Relaxed crystal structures

BaMo2(P2O7)2 (C2/c), relaxed in r2SCAN+U:
{"group": "C2/c", "cell": {"a": 10.884, "b": 10.68, "c": 9.87, "beta": 103.68}, "sites": [["Ba", "4c", 0.25, 0.25, 0], ["Mo", "4a", 0, 0, 0], ["Mo", "4e", 0, 0.4507, 0.25], ["P", "8f", 0.055, 0.3086, 0.5587], ["P", "8f", 0.224, 0.0453, 0.3011], ["O", "8f", 0.0154, 0.1783, 0.5937], ["O", "8f", 0.0379, 0.402, 0.9018], ["O", "8f", 0.0632, 0.3192, 0.4093], ["O", "8f", 0.1342, 0.0859, 0.1659], ["O", "8f", 0.1623, 0.013, 0.4182], ["O", "8f", 0.1851, 0.4405, 0.2125], ["O", "8f", 0.1918, 0.3291, 0.6608]]}

BaMo2O4 (P21212), relaxed in r2SCAN+U:
{"group": "P2_12_12", "cell": {"a": 6.284, "b": 12.478, "c": 5.56}, "sites": [["Ba", "2a", 0, 0, 0.0502], ["Ba", "2b", 0, 0.5, 0.3623], ["Mo", "4c", 0.0037, 0.7423, 0.9935], ["Mo", "4c", 0.2292, 0.2489, 0.5037], ["O", "4c", 0.0207, 0.8333, 0.3206], ["O", "4c", 0.0225, 0.6571, 0.6639], ["O", "4c", 0.2412, 0.1558, 0.8343], ["O", "4c", 0.2494, 0.8418, 0.828]]}

Mo2O(PO4) (I41/amd), relaxed in r2SCAN+U:
{"group": "I4_1/amd", "origin": 2, "cell": {"a": 5.589, "c": 12.899}, "sites": [["Mo", "8c", 0, 0, 0], ["P", "4b", 0, 0.25, 0.375], ["O", "4a", 0, 0.75, 0.125], ["O", "16h", 0, 0.4788, 0.3088]]}
